Relaxed structures: Tl2ZrBr6

In Tl2ZrBr6, a fraction x of the Tl atoms was replaced by In. Every composition used one cell of 9 atoms with 2 of these sites, and the atoms and the lattice relaxed.

Tl2ZrBr6 (R-3), relaxed in rev-vdW-DF2 (VASP):
{"group": "R-3", "cell": {"a": 7.511, "c": 17.756}, "sites": [["Br", "18f", 0.0072, 0.5601, 0.7513], ["Tl", "6c", 0, 0, 0.2608], ["Zr", "3a", 0, 0, 0]]}

Tl2ZrBr6 (R-3), relaxed in optB88-vdW (SIESTA):
{"group": "R-3", "cell": {"a": 7.5, "c": 17.927}, "sites": [["Br", "18f", 0.0041, 0.5492, 0.751], ["Tl", "6c", 0, 0, 0.2553], ["Zr", "3a", 0, 0, 0]]}

TlInZrBr6 (R3), relaxed in rev-vdW-DF2 (VASP):
{"group": "R3", "cell": {"a": 7.522, "c": 17.721}, "sites": [["Br", "9b", 0.0087, 0.5672, 0.7526], ["Br", "9b", 0.1108, 0.3413, 0.5834], ["In", "3a", 0, 0, 0.7278], ["Tl", "3a", 0, 0, 0.2625], ["Zr", "3a", 0, 0, 0.0016]]}

TlInZrBr6 (R3), relaxed in optB88-vdW (SIESTA):
{"group": "R3", "cell": {"a": 7.51, "c": 17.883}, "sites": [["Br", "9b", 0.0054, 0.5552, 0.7518], ["Br", "9b", 0.1188, 0.338, 0.5831], ["In", "3a", 0, 0, 0.7384], ["Tl", "3a", 0, 0, 0.2563], ["Zr", "3a", 0, 0, 0.0007]]}

In2ZrBr6 (R-3), relaxed in rev-vdW-DF2 (VASP):
{"group": "R-3", "cell": {"a": 7.538, "c": 17.663}, "sites": [["Br", "18f", 0.0101, 0.5722, 0.7515], ["In", "6c", 0, 0, 0.2751], ["Zr", "3a", 0, 0, 0]]}

In2ZrBr6 (R-3), relaxed in optB88-vdW (SIESTA):
{"group": "R-3", "cell": {"a": 7.52, "c": 17.834}, "sites": [["Br", "18f", 0.0061, 0.5588, 0.7512], ["In", "6c", 0, 0, 0.2629], ["Zr", "3a", 0, 0, 0]]}
